Relaxed crystal structures

Sr2SiO4 (P21/c), relaxed in r2SCAN+rVV10:
{"group": "P2_1/n", "cell": {"a": 5.639, "b": 7.065, "c": 9.705, "beta": 92.98}, "sites": [["Sr", "4e", 0.2628, 0.3434, 0.5777], ["Sr", "4e", 0.272, 0.0015, 0.3031], ["Si", "4e", 0.2422, 0.7786, 0.5811], ["O", "4e", 0.2776, 0.005, 0.5711], ["O", "4e", 0.1894, 0.6818, 0.4281], ["O", "4e", 0.4875, 0.6774, 0.6417], ["O", "4e", 0.0222, 0.7278, 0.6768]]}

SrSeO3 (P21/m), relaxed in r2SCAN+rVV10:
{"group": "P2_1/m", "cell": {"a": 4.448, "b": 5.437, "c": 6.705, "beta": 112.51}, "sites": [["Sr", "2e", 0.3591, 0.25, 0.7013], ["Se", "2e", 0.0886, 0.25, 0.1568], ["O", "2e", 0.4404, 0.25, 0.1125], ["O", "4f", 0.1499, 0.0089, 0.3295]]}

Sr3Si2O7 (P21/c), relaxed in r2SCAN:
{"group": "P2_1/a", "cell": {"a": 11.131, "b": 9.286, "c": 8.184, "beta": 119.84}, "sites": [["Sr", "4e", 0.0087, 0.0567, 0.2791], ["Sr", "4e", 0.1651, 0.5749, 0.2132], ["Sr", "4e", 0.3386, 0.9094, 0.2853], ["Si", "4e", 0.2961, 0.2373, 0.4256], ["Si", "4e", 0.0959, 0.2176, 0.9857], ["O", "4e", 0.3567, 0.3941, 0.4194], ["O", "4e", 0.1865, 0.2418, 0.5018], ["O", "4e", 0.408, 0.111, 0.5343], ["O", "4e", 0.203, 0.1653, 0.2078], ["O", "4e", 0.097, 0.3912, 0.9713], ["O", "4e", 0.1537, 0.1473, 0.8577], ["O", "4e", 0.9418, 0.1584, 0.9288]]}

SrSeO3 (Pnma), relaxed in r2SCAN+rVV10:
{"group": "Pnma", "cell": {"a": 12.392, "b": 5.437, "c": 4.449}, "sites": [["Sr", "4c", 0.3506, 0.25, 0.9668], ["Se", "4c", 0.0783, 0.25, 0.9983], ["O", "4c", 0.0558, 0.25, 0.3754], ["O", "8d", 0.1647, 0.0088, 0.9611]]}

SrSeO3 (Pnma), relaxed in r2SCAN+rVV10:
{"group": "Pnma", "cell": {"a": 7.79, "b": 5.628, "c": 6.952}, "sites": [["Sr", "4c", 0.1761, 0.25, 0.125], ["Se", "4c", 0.0247, 0.25, 0.6487], ["O", "4c", 0.1913, 0.25, 0.496], ["O", "8d", 0.0749, 0.0175, 0.7937]]}

SrSeO3 (P21/c), relaxed in r2SCAN+rVV10:
{"group": "P2_1/n", "cell": {"a": 6.582, "b": 7.072, "c": 6.87, "beta": 102.17}, "sites": [["Sr", "4e", 0.276, 0.1381, 0.1283], ["Se", "4e", 0.2462, 0.1671, 0.6036], ["O", "4e", 0.2217, -0.0193, 0.4471], ["O", "4e", 0.3868, 0.3153, 0.4836], ["O", "4e", 0.4227, 0.0974, 0.8078]]}
